Relaxed surfaces of Ba2ZnSi2O7 (C2/c)

Miller indices refer to the conventional cell with roughly a = 8.4 Å, b = 10.7 Å, c = 8.4 Å, beta = 111.3°. A slab's termination, or an adsorbate's site, needn't be the most stable one. Unless it was free, the lattice is the bulk crystal's, which may come from another functional.

A (010) slab (12 Ba, 42 O, 12 Si and 6 Zn atoms), relaxed in r2SCAN+rVV10 with the first 28 atoms held:
72
Lattice="8.4189 0 0 3.0495 7.8357 0 0 0 30.8971" pbc="T T F"
Ba 9.029 2.149 12.317
Ba 6.648 5.687 12.317
Ba 4.82 2.149 13.24
Ba 2.439 5.687 13.24
O 2.301 3.057 14.192
O 4.958 4.779 14.192
O 0.465 0.224 14.339
O 6.794 7.612 14.339
O 7.349 2.368 14.448
O 8.329 5.468 14.448
O 6.314 0 14.55
Si 7.614 0.898 15.102
Si 8.064 6.938 15.102
Zn 2.105 0 15.353
Zn 7.839 3.918 15.544
Si 2.33 3.02 15.795
Si 4.929 4.816 15.795
O 3.629 3.918 16.347
O 2.594 1.55 16.449
O 4.665 6.286 16.449
O 9.478 3.694 16.559
O 6.2 4.141 16.559
O 7.643 0.861 16.706
O 8.035 6.975 16.706
Ba 5.124 1.769 17.657
Ba 10.554 6.067 17.657
Ba 0.914 1.769 18.58
Ba 6.345 6.067 18.58
Ba 0.933 1.733 8.23
Ba 6.326 6.103 8.23
O 3.306 0.799 8.892
O 3.953 7.037 8.892
O 5.301 3.801 9.002
O 1.958 4.035 9.002
O 6.889 1.562 9.1
O 8.789 6.274 9.1
O 7.839 3.918 9.159
Si 6.528 3.017 9.721
Si 9.15 4.819 9.721
Zn 3.629 3.918 9.961
Zn 6.314 0 10.092
Si 3.397 0.894 10.49
Si 3.862 6.942 10.49
O 2.105 0 11.11
O 3.143 2.376 11.107
O 4.116 5.459 11.107
O 4.693 0.221 11.194
O 10.985 7.615 11.194
O 6.505 3.062 11.332
O 9.173 4.774 11.332
O 3.439 0.856 19.565
O 3.82 6.98 19.565
O 5.251 3.697 19.703
O 2.008 4.139 19.703
O 6.8 1.542 19.79
O 7.839 3.918 19.787
O 8.878 6.294 19.79
Si 6.547 3.024 20.407
Si 9.131 4.812 20.407
Zn 3.629 3.918 20.805
Zn 6.314 0 20.936
Si 3.416 0.901 21.176
Si 3.843 6.935 21.176
O 2.105 0 21.738
O 3.055 2.356 21.797
O 4.204 5.48 21.797
O 4.643 0.117 21.895
O 11.035 7.719 21.895
O 6.638 3.119 22.005
O 9.04 4.717 22.005
Ba 9.011 2.185 22.667
Ba 6.667 5.65 22.667
